Crystal record: SrAl2Te2Se2 (Pnc2)

SrAl2Te2Se2 was modelled from SrAl2Te4 (P4/nbm; itself a constructed crystal) by replacing 50% of the Te by Se in an ordered pattern.

How was it computed?
Our DFT code relaxed the cell in PBEsol, with our DFT code's soft PAW datasets, plane waves to 420 eV, Gaussian smearing of 0.02 eV. That geometry also served for the hybrid HSE06 (our DFT code). A copy was also relaxed with the machine-learned potential MACE-MPA-0+D3(BJ).

Computing times, on virtual CPUs of a shared AMD EPYC server
Method | k-points | One run
PBEsol (our DFT code) | 4×4×4 | 73 s on 1 CPU
r2SCAN (our DFT code) | 4×4×4 | 64 s on 2 CPUs
mTASK (VASP) | 4×4×4 | not given
HSE06 (our DFT code) | 2×2×2 | 69 s on 1 CPU
LC-ωPBE (our DFT code) | 2×2×2 | 2.7 min on 1 CPU
MACE-MPA-0+D3(BJ) | n/a | under 1 s on 1 CPU
One run is the wall time to compute the 14-atom cell from scratch, at fixed geometry with those k-points, plus any analysis of its bands, orbitals and charges, which differs between methods.

Spin-orbit coupling is left out of the properties listed below, though the crystal holds Te.

Where are the atoms?
{"space_group": "Pnc2 (No. 30)", "abc_angstrom": [6.392, 7.997, 7.936], "angles": [90, 90, 90], "sites": [["Al", "2a", 0, 0, 0.4961], ["Al", "2b", 0.5, 0, 0.4803], ["Sr", "2a", 0, 0, 0.0065], ["Se", "4c", 0.2411, 0.1639, 0.3301], ["Te", "4c", 0.2587, 0.6789, 0.1784]]}

What does the calculation predict?
Band gap (eV): PBEsol gives 1.96, HSE06 gives 2.79
Formation energy (eV/atom): PBEsol gives −1.019, MACE-MPA-0+D3(BJ) gives −1.032
Volume per atom (Å³): PBEsol gives 28.98, MACE-MPA-0+D3(BJ) gives 29.37
Mean static permittivity: PBEsol gives 11.2

In PBEsol the gap is indirect; the valence edge is mainly Te p and Se p. LC-ωPBE typically makes a semiconductor's gap 4.5 eV too wide. The hybrid LC-ωPBE in our DFT code disagrees on the band gap, giving 7.34 eV. mTASK in the program VASP disagrees on the band gap, giving 3.63 eV.

What is known of its stability?
At 0 K, PBEsol finds no imaginary vibration at the zone centre. Its PBEsol energy of mixing from SrAl2Te4 and SrAl2Se4 in the P4/nbm structure is +19 meV/atom.